Relaxed point defects in SrCu2Zn3 (P6/mmm)

Each is one defect in a periodic cell, named by the atoms that it adds and removes. Nearby atoms may have rearranged, and its site needn't be the most stable one. Unless it was free, the lattice is the bulk crystal's, which may come from another functional.

One Sr vacancy (Cu18Sr8Zn27), relaxed in r2SCAN:
53
Lattice="0 9.3381 0 8.087 -4.6691 0 0 0 -12.2832" pbc="T T T"
Zn 4.044 -2.335 -10.324
Zn 4.044 2.335 -10.324
Zn 0 4.669 -10.324
Zn 6.731 -2.32 -10.223
Zn 2.712 0 -10.223
Zn 1.356 2.349 -10.223
Zn 6.731 2.32 -10.223
Zn 5.375 4.669 -10.223
Zn 1.356 6.989 -10.223
Sr 0 0 -8.253
Cu 5.381 -3.107 -8.199
Cu 2.706 -1.562 -8.199
Sr 5.391 0 -8.204
Cu 2.706 1.562 -8.199
Cu 0 3.124 -8.199
Cu 5.381 3.107 -8.199
Sr 2.696 4.669 -8.204
Cu 0 6.214 -8.199
Zn 4.044 -2.335 -6.142
Zn 6.735 -2.327 -6.142
Zn 2.704 0 -6.142
Zn 1.352 2.342 -6.142
Zn 4.044 2.335 -6.142
Zn 6.735 2.327 -6.142
Zn 0 4.669 -6.142
Zn 5.383 4.669 -6.142
Zn 1.352 6.996 -6.142
Cu 5.381 -3.107 -4.084
Cu 2.706 -1.562 -4.084
Sr 5.391 0 -4.079
Cu 2.706 1.562 -4.084
Cu 0 3.124 -4.084
Cu 5.381 3.107 -4.084
Sr 2.696 4.669 -4.079
Cu 0 6.214 -4.084
Sr 0 0 -4.03
Zn 6.731 -2.32 -2.06
Zn 2.712 0 -2.06
Zn 1.356 2.349 -2.06
Zn 6.731 2.32 -2.06
Zn 5.375 4.669 -2.06
Zn 1.356 6.989 -2.06
Zn 4.044 -2.335 -1.959
Zn 4.044 2.335 -1.959
Zn 0 4.669 -1.959
Cu 5.648 -3.261 0
Cu 2.439 -1.408 0
Sr 5.391 0 0
Cu 2.439 1.408 0
Cu 0 2.816 0
Cu 5.648 3.261 0
Sr 2.696 4.669 0
Cu 0 6.522 0

One Cu vacancy (Cu17Sr9Zn27), relaxed in r2SCAN:
53
Lattice="0 9.3381 0 8.087 -4.6691 0 0 0 -12.2832" pbc="T T T"
Zn 6.729 -2.341 -10.207
Zn 2.704 0.002 -10.243
Zn 1.359 2.328 -10.207
Zn 4.046 2.326 -10.243
Zn 6.746 2.341 -10.243
Zn 0 4.681 -10.207
Zn 5.383 4.672 -10.243
Zn 1.341 7.01 -10.243
Zn 4.041 6.995 -10.243
Cu 2.696 -1.556 -8.205
Sr 5.39 0.001 -8.198
Cu 2.724 1.54 -8.164
Cu 0 3.113 -8.2
Cu 5.391 3.113 -8.205
Sr 2.697 4.67 -8.198
Cu 5.363 6.209 -8.164
Cu 0 6.258 -8.164
Sr 0 9.337 -8.198
Zn 6.741 -2.333 -6.142
Zn 2.7 -0.015 -6.142
Zn 1.346 2.336 -6.142
Zn 4.059 2.338 -6.142
Zn 6.728 2.346 -6.142
Zn 0 4.667 -6.142
Zn 5.387 4.654 -6.142
Zn 1.359 7.015 -6.142
Zn 4.028 7.007 -6.142
Cu 2.696 -1.556 -4.079
Sr 5.39 0.001 -4.085
Cu 2.724 1.54 -4.119
Cu 0 3.113 -4.083
Cu 5.391 3.113 -4.079
Sr 2.697 4.67 -4.085
Cu 5.363 6.209 -4.119
Cu 0 6.258 -4.119
Sr 0 9.337 -4.085
Zn 6.729 -2.341 -2.077
Zn 1.359 2.328 -2.077
Zn 0 4.681 -2.077
Zn 2.704 0.002 -2.04
Zn 4.046 2.326 -2.04
Zn 6.746 2.341 -2.04
Zn 5.383 4.672 -2.04
Zn 1.341 7.01 -2.04
Zn 4.041 6.995 -2.04
Cu 2.696 -1.556 0
Sr 5.497 -0.061 0
Sr 0 0.122 0
Cu 2.789 1.503 0
Cu 5.391 3.113 0
Sr 2.59 4.608 0
Cu 5.298 6.172 0
Cu 0 6.333 0

One Zn vacancy (Cu18Sr9Zn26), relaxed in r2SCAN:
53
Lattice="0 9.3381 0 8.087 -4.6691 0 0 0 -12.2832" pbc="T T T"
Cu 5.396 -3.102 -12.279
Cu 8.082 -1.567 -12.279
Cu 8.082 1.567 -12.279
Cu 5.396 3.102 -12.279
Sr 0.063 0 -12.244
Sr 5.329 0 -12.244
Zn 6.739 -2.335 -10.236
Zn 8.039 0 -10.236
Zn 6.739 2.335 -10.236
Zn 1.396 2.393 -10.236
Zn 3.996 2.393 -10.236
Zn 5.44 4.669 -10.236
Zn 1.396 6.946 -10.236
Zn 3.996 6.946 -10.236
Cu 5.396 -3.102 -8.193
Cu 8.082 -1.567 -8.193
Sr 0.063 0 -8.228
Sr 5.329 0 -8.228
Cu 8.082 1.567 -8.193
Cu 2.696 1.68 -8.174
Cu 5.396 3.102 -8.193
Sr 2.696 4.669 -8.165
Cu 2.696 7.659 -8.174
Zn 6.739 -2.335 -6.155
Zn 2.696 0 -6.198
Zn 8.063 0 -6.155
Zn 6.739 2.335 -6.155
Zn 5.416 4.669 -6.155
Zn 4.053 -2.335 -6.12
Zn 1.338 2.335 -6.12
Zn 4.053 2.335 -6.12
Zn 1.338 7.003 -6.12
Cu 5.416 -3.116 -4.094
Cu 8.063 -1.553 -4.094
Cu 2.696 -1.512 -4.094
Sr 0 0 -4.094
Sr 5.391 0 -4.094
Cu 2.696 1.512 -4.094
Cu 8.063 1.553 -4.094
Cu 5.416 3.116 -4.094
Sr 2.696 4.669 -4.094
Zn 4.053 -2.335 -2.069
Zn 1.338 2.335 -2.069
Zn 4.053 2.335 -2.069
Zn 1.338 7.003 -2.069
Zn 6.739 -2.335 -2.034
Zn 2.696 0 -1.991
Zn 8.063 0 -2.033
Zn 6.739 2.335 -2.034
Zn 5.416 4.669 -2.033
Cu 2.696 1.68 -0.015
Sr 2.696 4.669 -0.024
Cu 2.696 7.659 -0.015
